Relaxed structures: Y9Al3SO2

In Y9Al3SO2, every Y atom was replaced by Sc or Lu. Each began in the structure of Y9Al3SO2, and the atoms and the lattice relaxed within its symmetry.

Y9Al3SO2 (P-3m1), relaxed in vdW-DF3-opt1 (Quantum ESPRESSO):
{"group": "P-3m1", "cell": {"a": 6.8, "c": 8.339}, "sites": [["Al", "1a", 0, 0, 0], ["Al", "2d", "1/3", "2/3", 0.6664], ["O", "2d", "1/3", "2/3", 0.1523], ["S", "1b", 0, 0, 0.5], ["Y", "3e", 0, 0.5, 0], ["Y", "6i", 0.174, 0.348, 0.3216]]}

Sc9Al3SO2 (P-3m1), relaxed in PBEsol (our DFT code):
{"group": "P-3m1", "cell": {"a": 6.31, "c": 7.734}, "sites": [["Al", "1b", 0, 0, 0.5], ["Al", "2d", "1/3", "2/3", 0.1643], ["O", "2d", "1/3", "2/3", 0.6511], ["S", "1a", 0, 0, 0], ["Sc", "3f", 0, 0.5, 0.5], ["Sc", "6i", 0.1754, 0.3507, 0.8203]]}

Sc9Al3SO2 (P-3m1), relaxed in vdW-DF3-opt1 (Quantum ESPRESSO):
{"group": "P-3m1", "cell": {"a": 6.315, "c": 7.74}, "sites": [["Al", "1a", 0, 0, 0], ["Al", "2d", "1/3", "2/3", 0.6645], ["O", "2d", "1/3", "2/3", 0.1504], ["S", "1b", 0, 0, 0.5], ["Sc", "3e", 0, 0.5, 0], ["Sc", "6i", 0.1757, 0.3514, 0.3203]]}

Sc9Al3SO2 (P-3m1), relaxed in HSE06 (our DFT code):
{"group": "P-3m1", "cell": {"a": 6.36, "c": 7.764}, "sites": [["Al", "1a", 0, 0, 0], ["Al", "2d", "1/3", "2/3", 0.6638], ["O", "2d", "1/3", "2/3", 0.1488], ["S", "1b", 0, 0, 0.5], ["Sc", "3e", 0, 0.5, 0], ["Sc", "6i", 0.1765, 0.3529, 0.3237]]}

Lu9Al3SO2 (P-3m1), unstable to distortion according to a learned potential, relaxed in PBEsol (our DFT code):
{"group": "P-3m1", "cell": {"a": 6.594, "c": 8.086}, "sites": [["Al", "1a", 0, 0, 0], ["Al", "2d", "1/3", "2/3", 0.6662], ["Lu", "3e", 0, 0.5, 0], ["Lu", "6i", 0.1737, 0.3474, 0.322], ["O", "2d", "1/3", "2/3", 0.1523], ["S", "1b", 0, 0, 0.5]]}

Lu9Al3SO2 (P-3m1), unstable to distortion according to a learned potential, relaxed in HSE06 (our DFT code):
{"group": "P-3m1", "cell": {"a": 6.702, "c": 8.161}, "sites": [["Al", "1a", 0, 0, 0], ["Al", "2d", "1/3", "2/3", 0.6654], ["Lu", "3e", 0, 0.5, 0], ["Lu", "6i", 0.174, 0.3479, 0.324], ["O", "2d", "1/3", "2/3", 0.1501], ["S", "1b", 0, 0, 0.5]]}

Sc9Al3SO2 (P-3m1), held on the lattice of Y9Al3SO2, relaxed in r2SCAN (our DFT code):
{"group": "P-3m1", "cell": {"a": 6.859, "c": 8.403}, "sites": [["Al", "1b", 0, 0, 0.5], ["Al", "2d", "1/3", "2/3", 0.1715], ["O", "2d", "1/3", "2/3", 0.6544], ["S", "1a", 0, 0, 0], ["Sc", "3f", 0, 0.5, 0.5], ["Sc", "6i", 0.1759, 0.3519, 0.8175]]}

Sc9Al3SO2 (P-3m1), held on the lattice of Y9Al3SO2, relaxed in PBEsol (our DFT code):
{"group": "P-3m1", "cell": {"a": 6.79, "c": 8.325}, "sites": [["Al", "1b", 0, 0, 0.5], ["Al", "2d", "1/3", "2/3", 0.1701], ["O", "2d", "1/3", "2/3", 0.6542], ["S", "1a", 0, 0, 0], ["Sc", "3f", 0, 0.5, 0.5], ["Sc", "6i", 0.1759, 0.3518, 0.8177]]}

Sc9Al3SO2 (P-3m1), held on the lattice of Y9Al3SO2, relaxed in HSE06 (our DFT code):
{"group": "P-3m1", "cell": {"a": 6.849, "c": 8.38}, "sites": [["Al", "1a", 0, 0, 0], ["Al", "2d", "1/3", "2/3", 0.6549], ["O", "2d", "1/3", "2/3", 0.1353], ["S", "1b", 0, 0, 0.5], ["Sc", "3e", 0, 0.5, 0], ["Sc", "6i", 0.179, 0.358, 0.3272]]}
